Relaxed crystal structures

AgIn2S3Cl (R-3m), relaxed in r2SCAN+rVV10:
{"group": "R-3m", "cell": {"a": 7.785, "c": 18.361}, "sites": [["Ag", "6c", 0, 0, 0.4153], ["In", "3a", 0, 0, 0], ["In", "9d", 0.5, 0, 0.5], ["S", "18h", 0.151, 0.849, 0.09], ["Cl", "6c", 0, 0, 0.255]]}

Ba3GaS4Cl (Pnma), relaxed in r2SCAN+rVV10:
{"group": "Pnma", "cell": {"a": 12.257, "b": 9.57, "c": 8.417}, "sites": [["Ba", "8d", 0.1676, 0.0195, 0.5842], ["Ba", "4c", 0.0187, 0.25, 0.0865], ["Ga", "4c", 0.3934, 0.25, 0.8103], ["S", "4c", 0.2119, 0.25, 0.862], ["S", "4c", 0.4932, 0.25, 0.0365], ["S", "8d", 0.4267, 0.0479, 0.6871], ["Cl", "4c", 0.2686, 0.25, 0.3323]]}

Ba3AlS4Cl (Pnma), relaxed in r2SCAN+rVV10:
{"group": "Pnma", "cell": {"a": 12.22, "b": 9.562, "c": 8.428}, "sites": [["Ba", "8d", 0.1677, 0.0209, 0.587], ["Ba", "4c", 0.0208, 0.25, 0.0888], ["Al", "4c", 0.3945, 0.25, 0.8114], ["S", "4c", 0.2152, 0.25, 0.8648], ["S", "4c", 0.4927, 0.25, 0.0349], ["S", "8d", 0.4278, 0.0504, 0.6884], ["Cl", "4c", 0.2688, 0.25, 0.3316]]}
